Relaxed structures from a DFT study of an O vacancy near the interface of Al2O3 on Si(001)

They can include metastable forms and reference structures, such as a clean host or a free molecule. Learned potentials proposed many of the starting structures, and made any amorphous part.

A periodic cell (Al54H4O92Si104, charge +2), relaxed in HSE06:
254
Lattice="10.8885 0 0 0 10.8885 0 0.0498 0.3116 31.9149" pbc="T T T"
O 1.442 4.232 0.055
O 4.026 7.075 0.12
Si 0.243 5.296 0.541
Si 5.996 10.441 0.526
Si 8.374 2.575 0.564
Si 5.095 5.907 0.554
Si 10.689 0.432 0.691
Si 2.551 3.183 0.723
Si 3.039 8.239 0.727
Si 7.715 8.768 0.666
Si 1.38 6.956 1.828
Si 6.865 1.34 1.861
Si 9.559 4.17 1.882
Si 6.788 6.972 1.855
Si 9.478 9.696 1.901
Si 1.418 1.544 1.976
Si 4.092 4.336 2.007
Si 4.3 9.673 2.011
Si 2.829 0.149 3.244
Si 5.505 2.835 3.167
Si 8.193 5.59 3.169
Si 0.021 8.31 3.183
Si 10.882 2.855 3.33
Si 2.696 5.655 3.332
Si 8.197 0.135 3.365
Si 5.529 8.266 3.384
Si 6.845 4.217 4.55
Si 4.143 1.532 4.608
Si 9.544 6.955 4.57
Si 1.403 9.671 4.558
Si 9.553 1.504 4.692
Si 1.368 4.242 4.655
Si 4.093 6.96 4.684
Si 6.867 9.639 4.715
Si 0.059 0.126 5.965
Si 5.475 0.153 5.994
Si 2.757 2.87 5.973
Si 8.179 2.892 5.982
Si 5.48 5.559 5.95
Si 10.893 5.609 5.978
Si 2.732 8.336 5.985
Si 8.231 8.28 6.02
Si 1.397 1.495 7.336
Si 6.836 1.52 7.348
Si 4.121 4.226 7.323
Si 9.542 4.242 7.344
Si 6.829 6.917 7.338
Si 1.383 6.965 7.339
Si 4.095 9.68 7.346
Si 9.593 9.671 7.34
Si 2.738 0.135 8.709
Si 8.22 0.151 8.683
Si 0.015 2.857 8.685
Si 5.465 2.88 8.69
Si 2.764 5.59 8.673
Si 8.189 5.584 8.713
Si 0.042 8.327 8.704
Si 5.462 8.297 8.684
Si 4.104 1.513 10.024
Si 1.387 4.231 10.016
Si 9.549 6.984 10.034
Si 6.845 9.669 10.016
Si 9.554 1.504 10.091
Si 6.832 4.216 10.066
Si 4.113 6.932 10.07
Si 1.379 9.669 10.092
Si 5.499 0.171 11.342
Si 0.03 5.621 11.346
Si 2.723 2.845 11.368
Si 8.161 2.856 11.449
Si 5.512 5.59 11.434
Si 2.733 8.28 11.426
Si 8.193 8.331 11.407
Si 10.903 0.133 11.47
Si 4.129 4.161 12.693
Si 9.543 4.305 12.695
Si 4.15 9.695 12.654
Si 1.39 1.519 12.794
Si 6.806 1.458 12.822
Si 1.342 6.921 12.793
Si 6.89 6.968 12.806
Si 9.506 9.665 12.837
Si 10.854 2.959 14.037
Si 2.772 5.488 14.011
Si 5.502 8.404 14.046
Si 5.391 2.801 14.147
Si 2.815 10.981 14.054
Si 8.291 5.633 14.19
Si 10.835 8.264 14.187
Si 8.143 11.018 14.25
Si 4.047 7.03 15.209
Si 1.423 4.169 15.416
Si 6.812 4.227 15.379
Si 1.372 9.694 15.365
Si 9.503 1.67 15.458
Si 4.052 1.414 15.585
Si 6.754 9.625 15.657
Si 9.584 6.942 15.765
Si 5.624 5.895 16.434
Si 0.404 0.611 16.452
Si 2.138 2.252 16.627
Si 2.602 8.177 16.625
Si 0.516 5.78 16.832
Si 7.899 2.776 16.861
Si 5.612 0.33 17.037
Si 7.925 8.139 17.078
O 6.913 1.415 17.197
O 1.565 7.007 17.194
O 6.799 6.817 17.339
H 4.976 5.35 17.679
H 10.898 0.28 17.843
O 3.542 8.78 17.786
O 2.247 2.34 18.295
O 0.453 5.017 18.3
O 7.932 3.112 18.484
O 8.194 8.805 18.536
O 5.514 0.341 18.755
Al 6.302 6.14 19.012
Al 7.098 1.486 19.081
Al 1.203 3.611 19.29
O 1.375 10.059 19.274
Al 1.645 0.855 19.375
Al 3.686 8.274 19.425
O 5.369 7.518 19.473
O 0.32 2.075 19.645
O 2.633 4.738 19.556
O 7.897 5.665 19.645
O 8.543 0.636 19.699
O 5.569 4.758 19.789
Al 1.215 6.042 19.778
O 10.674 7.168 20.044
O 2.215 7.51 19.992
Al 8.447 9.719 20.091
Al 7.346 3.956 20.241
Al 0.788 8.783 20.328
O 6.391 2.367 20.385
Al 4.681 11.032 20.413
O 3.042 0.936 20.481
Al 9.053 6.66 20.546
Al 9.757 1.701 20.579
Al 4.02 4.56 20.6
O 0.534 4.604 20.734
O 4.359 9.329 20.667
O 10.046 9.619 20.826
Al 6.007 8.405 20.905
O 8.905 3.212 21.055
O 8.049 8.075 21.083
O 6.73 10.091 21.05
O 4.088 3.149 21.665
O 10.605 0.982 21.94
O 3.427 5.607 22.029
O 5.973 7.009 22.002
O 1.351 9.253 22.025
O 5.014 0.851 22.052
Al 3.091 1.612 22.146
Al 5.775 2.596 22.132
O 6.828 4.193 22.075
O 9.079 5.802 22.1
Al 10.435 4.645 22.178
Al 10.677 10.096 22.453
O 1.73 2.744 22.573
Al 6.669 10.989 22.717
O 7.364 1.717 22.846
Al 8.294 3.225 22.882
Al 2.247 4.471 22.877
Al 4.511 6.713 22.887
Al 8.456 8.272 22.866
O 0.822 5.564 23.11
Al 7.058 5.692 23.16
O 10.145 8.314 23.219
O 10.062 3.262 23.304
O 8.058 9.975 23.32
O 2.492 0.284 23.397
O 4.077 8.379 23.351
Al 2.463 9.264 23.391
Al 0.31 1.855 23.469
O 5.346 2.789 23.987
O 5.391 5.681 24.03
Al 0.251 7.047 24.001
O 7.655 7.203 23.983
O 10.53 10.938 24.102
O 7.981 4.457 24.235
O 5.684 10.771 24.346
O 3.017 4.158 24.41
O 1.611 8.061 24.509
Al 4.74 4.251 24.735
Al 4.825 9.261 24.748
Al 9.008 10.452 24.822
Al 5.136 1.426 25.059
O 1.119 2.037 25.146
Al 2.195 0.482 25.236
O 10.333 6.199 25.335
O 3.255 9.751 25.321
Al 8.933 5.108 25.558
O 3.502 1.646 25.653
Al 7.456 7.694 25.71
Al 2.33 3.21 25.824
O 5.776 8.284 25.792
O 8.604 9.033 25.781
O 8.496 0.603 26.155
Al 2.094 8.531 26.218
O 7.765 6.096 26.437
O 1.246 10.333 26.412
O 4.493 4.324 26.5
O 1.863 4.933 26.515
O 5.893 1.971 26.557
O 9.903 4.225 26.766
O 3.527 7.408 26.817
Al 0.31 5.781 26.94
Al 3.391 5.685 27.1
Al 7.374 1.367 27.218
O 0.864 7.57 27.151
Al 8.235 9.732 27.445
Al 5.22 8.049 27.559
Al 4.732 2.836 27.679
O 2.701 2.868 27.713
O 7.303 8.253 27.767
Al 0.345 10.876 27.806
Al 9.693 3.025 28.005
O 9.914 9.718 28.051
O 7.987 2.668 28.171
Al 7.67 6.548 28.187
O 10.598 1.545 28.35
O 5.712 6.485 28.315
O 7.062 10.886 28.252
O 9.533 6.819 28.447
Al 10.685 8.126 28.473
O 4.721 9.4 28.456
O 0.566 5.2 28.673
O 4.415 1.331 28.753
Al 2.687 1.516 28.946
Al 1.929 4.154 28.916
O 3.344 5.225 28.863
O 1.78 10.918 28.934
O 5.632 3.739 28.955
Al 5.462 10.755 29.172
O 8.014 5.218 29.314
Al 7.315 3.634 29.549
Al 5.024 5.347 29.453
Al 9.87 5.403 29.634
O 9.935 3.528 29.694
O 1.658 2.66 29.909
O 0.6 8.551 29.88
Al 10.847 2.071 30.209
Al 1.4 9.922 30.395
O 5.703 10.958 30.874
O 0.385 0.414 31.039
O 5.522 5.518 31.069
O 7.556 3.147 31.162
O 10.328 6.029 31.169
H 8.188 8.706 31.197
O 2.617 9.603 31.519
H 3.413 2.871 31.557
O 9.796 1.986 31.89

A periodic cell (Al54H4O92Si104, charge +1, net moment 1 μB), relaxed in HSE06:
254
Lattice="10.8885 0 0 0 10.8885 0 0.0498 0.3116 31.9149" pbc="T T T"
O 1.419 4.225 0.085
O 4.002 7.08 0.129
Si 5.983 10.441 0.518
Si 8.358 2.585 0.558
Si 0.223 5.296 0.551
Si 5.075 5.912 0.55
Si 10.674 0.449 0.685
Si 2.532 3.177 0.738
Si 3.017 8.243 0.737
Si 7.701 8.766 0.67
Si 1.362 6.956 1.838
Si 6.852 1.342 1.856
Si 9.538 4.171 1.891
Si 6.768 6.972 1.861
Si 9.467 9.702 1.897
Si 1.397 1.543 1.992
Si 4.08 4.336 2.008
Si 4.287 9.676 2.013
Si 5.491 2.832 3.169
Si 8.171 5.588 3.179
Si 10.892 8.312 3.188
Si 2.813 0.145 3.253
Si 10.861 2.855 3.342
Si 2.682 5.652 3.337
Si 8.182 0.135 3.364
Si 5.511 8.266 3.391
Si 4.128 1.529 4.613
Si 6.827 4.21 4.56
Si 9.527 6.953 4.576
Si 1.388 9.665 4.568
Si 9.535 1.498 4.702
Si 1.353 4.24 4.663
Si 4.077 6.955 4.693
Si 6.854 9.638 4.72
Si 0.041 0.118 5.976
Si 5.459 0.148 6.003
Si 2.741 2.864 5.981
Si 8.159 2.883 5.996
Si 5.462 5.552 5.961
Si 10.876 5.605 5.987
Si 2.715 8.328 5.998
Si 8.214 8.275 6.028
Si 1.383 1.487 7.346
Si 4.104 4.216 7.335
Si 6.815 6.908 7.348
Si 6.818 1.509 7.366
Si 9.526 4.234 7.355
Si 1.366 6.956 7.355
Si 4.081 9.673 7.356
Si 9.578 9.659 7.352
Si 2.722 0.125 8.723
Si 8.204 0.133 8.698
Si 10.887 2.846 8.695
Si 5.446 2.87 8.708
Si 2.745 5.577 8.688
Si 8.173 5.574 8.728
Si 0.024 8.314 8.723
Si 5.448 8.288 8.693
Si 4.086 1.498 10.043
Si 1.368 4.215 10.033
Si 6.834 9.648 10.037
Si 9.541 1.486 10.1
Si 6.817 4.206 10.083
Si 4.1 6.922 10.076
Si 9.533 6.968 10.058
Si 1.363 9.659 10.11
Si 5.488 0.155 11.357
Si 2.698 2.826 11.387
Si 5.496 5.587 11.448
Si 10.899 5.598 11.371
Si 2.721 8.266 11.435
Si 8.178 8.307 11.44
Si 10.884 0.118 11.493
Si 8.148 2.832 11.456
Si 4.109 4.155 12.691
Si 9.523 4.268 12.715
Si 4.143 9.674 12.667
Si 6.799 1.439 12.838
Si 1.367 1.502 12.827
Si 1.332 6.908 12.802
Si 6.873 6.944 12.847
Si 9.487 9.652 12.868
Si 2.76 5.477 14.02
Si 5.388 2.809 14.131
Si 10.814 2.926 14.084
Si 5.494 8.403 14.08
Si 2.811 10.96 14.067
Si 8.251 5.557 14.22
Si 10.829 8.245 14.2
Si 8.124 11.004 14.296
Si 4.062 6.993 15.22
Si 1.407 4.157 15.422
Si 1.38 9.665 15.385
Si 9.461 1.648 15.539
Si 6.797 4.137 15.454
Si 4.068 1.428 15.556
Si 9.57 6.882 15.737
Si 6.724 9.631 15.72
Si 0.419 0.599 16.448
Si 5.612 5.839 16.479
Si 2.151 2.244 16.607
Si 2.613 8.134 16.635
Si 0.502 5.758 16.852
Si 7.886 2.728 17.027
Si 7.94 8.067 17.048
Si 5.575 0.392 17.082
O 1.542 6.995 17.19
O 6.796 6.769 17.369
O 6.927 1.367 17.492
H 4.891 5.337 17.686
O 3.57 8.708 17.787
H 0.081 0.287 17.86
O 2.273 2.32 18.271
O 0.465 5.01 18.323
O 8.112 3.398 18.451
O 8.392 8.713 18.457
O 5.203 0.326 18.722
Al 6.354 6.191 19.118
O 1.458 10.029 19.248
Al 1.62 0.842 19.337
Al 1.246 3.609 19.285
Al 6.99 0.941 19.4
Al 3.753 8.251 19.439
O 2.669 4.727 19.525
O 5.449 7.603 19.502
O 8.747 0.652 19.601
O 0.36 2.093 19.639
O 7.937 5.719 19.709
O 5.597 4.753 19.752
Al 1.251 6.03 19.803
O 2.268 7.49 19.998
Al 8.599 9.699 19.96
Al 7.441 3.897 20.125
O 10.723 7.154 20.093
O 6.503 2.313 20.329
Al 0.863 8.771 20.332
O 6.857 10.23 20.426
Al 4.481 11.009 20.394
O 2.928 0.956 20.532
Al 9.807 1.724 20.565
Al 4.056 4.532 20.571
Al 9.076 6.715 20.593
O 4.336 9.322 20.718
O 0.605 4.588 20.767
O 10.145 9.612 20.78
Al 6.076 8.54 20.977
O 8.993 3.242 21.082
O 8.077 8.171 21.092
O 4.128 3.095 21.598
O 10.621 0.985 21.944
O 6.02 6.934 21.913
O 5.062 0.796 21.968
O 6.859 4.146 22.029
O 3.437 5.569 22
O 1.38 9.253 22.038
Al 5.818 2.555 22.059
Al 10.393 4.603 22.145
O 9.069 5.814 22.124
Al 3.061 1.656 22.164
Al 10.692 10.095 22.439
O 1.724 2.782 22.596
O 7.34 1.684 22.84
Al 4.555 6.688 22.814
Al 6.605 10.923 22.796
Al 8.276 3.199 22.887
Al 2.202 4.52 22.864
Al 8.402 8.363 22.878
O 0.774 5.578 23.1
Al 7.094 5.698 23.069
O 10.113 8.346 23.198
O 10.048 3.248 23.34
O 4.04 8.3 23.344
O 8.159 10.094 23.285
O 2.519 0.319 23.391
Al 2.473 9.246 23.408
Al 0.314 1.86 23.477
O 5.306 2.782 23.946
O 5.418 5.677 23.983
Al 0.206 7.064 23.971
O 7.651 7.224 23.962
O 10.607 10.945 24.117
O 7.967 4.459 24.221
O 3.002 4.198 24.396
O 5.684 10.809 24.423
O 1.566 8.065 24.512
Al 4.739 4.267 24.682
Al 4.852 9.243 24.663
Al 9.06 10.5 24.816
Al 5.129 1.463 25.067
Al 2.206 0.49 25.218
O 1.128 2.048 25.158
O 3.257 9.733 25.248
O 10.317 6.221 25.331
Al 8.919 5.122 25.533
O 3.502 1.659 25.674
Al 7.451 7.71 25.677
O 8.585 9.073 25.749
Al 2.341 3.224 25.804
O 5.772 8.297 25.776
O 8.537 0.642 26.16
Al 2.092 8.536 26.194
O 7.769 6.123 26.43
O 1.291 10.341 26.426
O 5.909 2.02 26.549
O 4.493 4.343 26.465
O 1.858 4.935 26.532
O 9.891 4.248 26.759
O 3.523 7.426 26.807
Al 0.3 5.8 26.92
Al 3.399 5.703 27.068
Al 7.383 1.394 27.199
O 0.861 7.582 27.15
Al 8.238 9.758 27.418
Al 5.218 8.077 27.532
O 2.719 2.89 27.706
Al 4.736 2.866 27.66
O 7.307 8.285 27.757
Al 0.361 10.9 27.795
Al 9.693 3.046 27.995
O 9.922 9.744 28.025
O 7.99 2.683 28.175
Al 7.67 6.58 28.174
O 7.063 10.911 28.23
O 10.609 1.57 28.343
O 5.715 6.518 28.306
O 4.721 9.417 28.45
O 9.521 6.857 28.466
Al 10.685 8.152 28.462
O 4.427 1.357 28.749
O 0.551 5.225 28.664
O 3.345 5.254 28.838
Al 2.699 1.549 28.939
O 5.631 3.768 28.942
Al 1.927 4.184 28.857
O 1.788 10.953 28.943
Al 5.468 10.775 29.153
O 8.008 5.242 29.307
Al 5.021 5.376 29.434
Al 7.314 3.657 29.539
Al 9.863 5.427 29.627
O 9.928 3.548 29.691
O 1.662 2.702 29.889
O 0.59 8.588 29.873
Al 10.858 2.101 30.192
Al 1.4 9.951 30.391
O 5.701 10.959 30.865
O 0.388 0.446 31.039
O 5.5 5.536 31.06
O 7.542 3.171 31.158
O 10.32 6.034 31.175
H 8.174 8.697 31.204
O 2.593 9.613 31.536
H 3.384 2.852 31.574
O 9.781 2.002 31.89

A periodic cell (Al54H4O92Si104), relaxed in HSE06:
254
Lattice="10.8885 0 0 0 10.8885 0 0.0498 0.3116 31.9149" pbc="T T T"
O 1.424 4.23 0.084
O 4.018 7.09 0.129
Si 0.217 5.289 0.545
Si 5.09 5.92 0.543
Si 5.992 10.428 0.525
Si 8.364 2.577 0.559
Si 10.686 0.447 0.691
Si 2.541 3.183 0.725
Si 3.025 8.246 0.736
Si 7.722 8.768 0.674
Si 1.367 6.956 1.824
Si 6.86 1.339 1.855
Si 9.546 4.166 1.892
Si 6.785 6.974 1.857
Si 9.484 9.706 1.902
Si 1.414 1.549 1.985
Si 4.095 4.34 1.994
Si 4.295 9.675 2.017
Si 2.831 0.157 3.25
Si 5.509 2.843 3.162
Si 8.189 5.595 3.175
Si 0.025 8.319 3.185
Si 10.88 2.861 3.338
Si 2.699 5.661 3.323
Si 8.199 0.144 3.363
Si 5.53 8.271 3.388
Si 4.148 1.544 4.606
Si 6.846 4.221 4.555
Si 9.547 6.963 4.569
Si 1.409 9.677 4.563
Si 9.555 1.508 4.698
Si 1.373 4.252 4.652
Si 4.095 6.963 4.685
Si 6.872 9.648 4.715
Si 0.066 0.134 5.971
Si 5.483 0.167 5.993
Si 2.765 2.883 5.971
Si 8.185 2.9 5.989
Si 0.014 5.623 5.977
Si 5.485 5.568 5.956
Si 2.741 8.345 5.989
Si 8.24 8.291 6.018
Si 1.409 1.508 7.334
Si 4.127 4.234 7.327
Si 9.554 4.256 7.343
Si 6.842 6.931 7.338
Si 1.391 6.974 7.344
Si 4.108 9.694 7.346
Si 9.603 9.676 7.343
Si 6.843 1.528 7.357
Si 2.753 0.152 8.71
Si 8.233 0.156 8.686
Si 0.032 2.873 8.683
Si 5.474 2.893 8.698
Si 2.775 5.603 8.678
Si 8.206 5.601 8.714
Si 0.054 8.336 8.712
Si 5.483 8.319 8.683
Si 4.12 1.52 10.035
Si 1.403 4.242 10.024
Si 9.567 6.993 10.049
Si 6.868 9.679 10.034
Si 9.57 1.515 10.079
Si 6.845 4.239 10.062
Si 4.134 6.954 10.059
Si 1.395 9.687 10.091
Si 5.525 0.19 11.359
Si 2.744 2.861 11.378
Si 8.177 2.866 11.427
Si 0.049 5.627 11.362
Si 5.536 5.629 11.429
Si 2.764 8.306 11.414
Si 8.214 8.334 11.432
Si 0.028 0.152 11.467
Si 4.161 4.196 12.676
Si 9.54 4.3 12.689
Si 4.188 9.697 12.664
Si 1.402 1.532 12.798
Si 6.832 1.5 12.829
Si 1.385 6.947 12.774
Si 6.906 6.978 12.843
Si 9.523 9.695 12.846
Si 10.841 2.956 14.041
Si 2.826 5.534 13.996
Si 2.858 11.008 14.042
Si 5.454 2.893 14.147
Si 5.535 8.433 14.094
Si 8.279 5.581 14.207
Si 10.883 8.289 14.157
Si 8.149 0.159 14.265
Si 1.435 4.211 15.343
Si 4.166 6.973 15.251
Si 1.453 9.684 15.353
Si 4.099 1.506 15.521
Si 9.502 1.671 15.502
Si 6.835 4.22 15.526
Si 9.599 6.945 15.663
Si 6.767 9.697 15.708
Si 0.476 0.624 16.378
Si 2.155 2.31 16.539
Si 2.688 8.14 16.597
Si 5.706 5.927 16.657
Si 0.524 5.82 16.752
Si 7.959 2.743 17.021
Si 7.992 8.113 17.006
Si 5.581 0.468 17.051
O 1.571 7.037 17.124
O 6.845 6.95 17.306
O 6.98 1.384 17.469
H 0.162 0.347 17.81
H 4.926 5.369 17.778
O 3.615 8.69 17.783
O 2.163 2.392 18.2
O 0.471 5.064 18.206
O 8.622 8.749 18.338
O 8.268 3.342 18.464
O 5.118 0.479 18.653
Al 1.076 3.644 19.247
Al 1.576 0.883 19.253
Al 7.063 0.916 19.344
O 1.48 10.059 19.269
Al 3.729 8.296 19.454
O 8.81 0.616 19.601
O 2.51 4.683 19.646
O 0.325 2.083 19.662
Al 1.181 6.055 19.762
O 5.396 7.648 19.764
O 5.441 4.75 19.863
O 7.93 5.604 19.865
Al 8.665 9.617 19.885
O 2.253 7.494 19.996
Al 7.61 3.781 20.137
Al 6.292 6.21 20.122
O 10.718 7.208 20.084
O 6.902 10.148 20.063
Al 4.388 0.325 20.313
O 6.57 2.29 20.287
Al 0.864 8.791 20.332
O 2.845 1.142 20.472
Al 9.837 1.61 20.623
Al 3.93 4.469 20.615
O 0.268 4.685 20.576
O 4.208 9.532 20.608
Al 9.159 6.602 20.676
O 10.181 9.632 20.811
O 8.159 8.088 21.033
Al 5.942 8.941 20.999
O 9.058 3.127 21.16
O 4.133 3.068 21.663
O 5.158 0.764 21.866
O 6.185 6.521 21.879
O 10.633 0.929 22.028
Al 2.832 1.892 22.074
Al 5.852 2.477 22.052
O 6.938 4.005 22.078
Al 10.423 4.421 22.144
O 3.434 5.539 22.058
O 1.41 9.204 22.105
O 9.098 5.701 22.239
O 1.539 3.092 22.411
Al 10.698 10.039 22.502
Al 4.712 6.486 22.801
Al 8.297 8.371 22.812
Al 6.589 10.822 22.83
O 7.342 1.583 22.877
Al 8.307 3.054 22.965
Al 2.195 4.63 22.983
Al 7.239 5.545 23.104
O 0.727 5.568 23.057
O 10.049 8.294 23.185
O 2.179 0.846 23.337
O 4.064 8.034 23.274
O 8.214 10.088 23.329
O 10.056 3.141 23.431
Al 2.435 8.742 23.404
Al 0.43 1.81 23.494
Al 10.924 6.954 23.944
O 7.639 7.176 23.936
O 5.308 2.712 23.983
O 5.49 5.574 24.062
O 10.695 10.807 24.222
O 7.97 4.327 24.31
O 2.997 4.12 24.449
O 5.643 10.767 24.434
Al 4.853 9.176 24.472
O 1.499 7.784 24.56
Al 4.76 4.183 24.722
O 3.126 9.692 24.824
Al 9.098 10.415 24.846
Al 2.099 0.447 25.107
Al 5.071 1.396 25.078
O 1.043 2.05 25.283
O 10.27 6.13 25.357
Al 8.882 5.046 25.596
Al 7.41 7.669 25.628
O 3.441 1.538 25.685
O 5.724 8.293 25.713
O 8.587 8.989 25.77
Al 2.334 3.136 25.855
O 8.518 0.542 26.2
Al 2.005 8.438 26.188
O 7.736 6.102 26.437
O 1.383 10.224 26.446
O 4.499 4.304 26.5
O 5.864 1.953 26.572
O 1.861 4.879 26.604
O 9.872 4.21 26.818
O 3.479 7.424 26.768
Al 0.285 5.739 26.926
Al 3.42 5.688 27.075
Al 7.35 1.334 27.201
O 0.803 7.517 27.174
Al 8.226 9.725 27.406
Al 5.219 8.088 27.491
Al 4.734 2.832 27.692
O 2.748 2.85 27.723
O 7.236 8.274 27.751
Al 0.39 10.847 27.777
Al 9.67 2.972 28.004
O 9.928 9.711 28.008
O 7.961 2.632 28.171
Al 7.63 6.57 28.171
O 10.609 1.514 28.344
O 5.657 6.497 28.268
O 7.051 10.869 28.259
O 4.685 9.406 28.425
O 9.451 6.868 28.528
Al 10.653 8.118 28.488
O 0.514 5.217 28.687
O 4.427 1.334 28.8
Al 1.909 4.18 28.81
O 3.33 5.247 28.847
O 1.79 10.933 28.949
Al 2.699 1.529 28.96
O 5.614 3.746 28.969
Al 5.453 10.738 29.16
O 7.969 5.208 29.29
Al 5.007 5.364 29.431
Al 7.301 3.62 29.537
Al 9.821 5.398 29.626
O 9.897 3.504 29.688
O 1.644 2.699 29.872
O 0.582 8.572 29.883
Al 10.857 2.076 30.185
Al 1.397 9.935 30.393
O 5.699 10.913 30.873
O 0.393 0.434 31.045
O 5.512 5.555 31.047
O 7.54 3.158 31.164
O 10.288 6 31.178
H 8.193 8.704 31.207
O 2.601 9.612 31.532
H 3.385 2.863 31.553
O 9.787 1.992 31.896
